Relaxed point defects in KMgBi (Pnma)

Each is one defect in a periodic cell, named by the atoms that it adds and removes. Nearby atoms may have rearranged, and its site needn't be the most stable one. Unless it was free, the lattice is the bulk crystal's, which may come from another functional.

One Mg vacancy (Bi24K24Mg23, net moment 1.1 μB), relaxed in r2SCAN:
71
Lattice="-8.7769 0 8.6769 8.7769 0 8.6769 0 15.0929 17.3538" pbc="T T T"
K 0.008 1.258 5.83
K -4.51 1.258 7.242
K 4.344 1.258 7.16
Bi 1.725 3.782 7.758
Mg -1.269 3.772 8.054
Mg 1.224 1.258 9.329
Mg 1.222 6.292 9.3
Bi -1.769 1.258 9.635
Bi 6.918 1.258 9.556
Bi -1.761 6.288 9.636
K -4.452 3.722 10.172
K 4.363 3.776 10.156
K -0.022 8.804 11.527
K -0.016 3.766 11.565
Bi 2.653 6.308 12.03
Bi 2.618 1.258 12.099
Bi -6.038 1.258 12.238
Mg -3.098 1.258 12.45
Mg 5.635 1.258 12.36
Mg -3.149 6.281 12.39
Mg 3.164 8.804 13.618
Mg -5.625 3.772 13.708
Mg 3.131 3.815 13.657
Bi 6.147 3.762 13.941
Bi -2.622 3.799 13.992
Bi -2.649 8.804 13.975
K 0.01 6.327 14.446
K 0.01 11.281 14.446
K 0.062 1.258 14.706
K -4.377 6.301 15.903
K 4.415 6.296 15.876
Bi 1.73 3.864 16.37
Bi 1.754 8.804 16.381
Mg -1.249 3.809 16.715
Mg -1.233 8.804 16.736
Mg 1.244 6.307 17.95
Mg 1.244 11.301 17.95
Bi -1.729 6.294 18.333
Bi -1.729 11.314 18.333
K -4.389 8.804 18.81
K 4.376 8.804 18.837
K 0.152 3.568 20.005
K 0.152 14.04 20.005
K 0.007 8.804 20.236
Bi 2.648 6.276 20.745
Bi -6.124 11.3 20.707
Bi 2.648 11.333 20.745
Mg -3.129 6.281 21.057
Mg -3.129 11.327 21.057
Mg 5.627 11.327 21.067
Mg 3.142 8.804 22.318
Mg -5.646 13.793 22.334
Mg 3.152 13.837 22.385
Bi -2.635 8.804 22.642
Bi -2.63 13.847 22.618
Bi 6.155 13.809 22.669
K 0.008 6.249 23.129
K 0.008 11.359 23.129
K -4.362 11.312 24.553
K 4.4 11.308 24.58
Bi -7.047 13.744 25.047
Bi 1.733 8.804 25.066
Bi 1.725 13.826 25.112
Mg -1.247 8.804 25.392
Mg -1.269 13.836 25.408
Mg 7.528 13.8 25.392
Mg 1.222 11.316 26.653
Bi -1.761 11.321 26.99
K 4.363 13.832 27.51
K -4.452 13.887 27.525
K -0.016 13.842 28.919
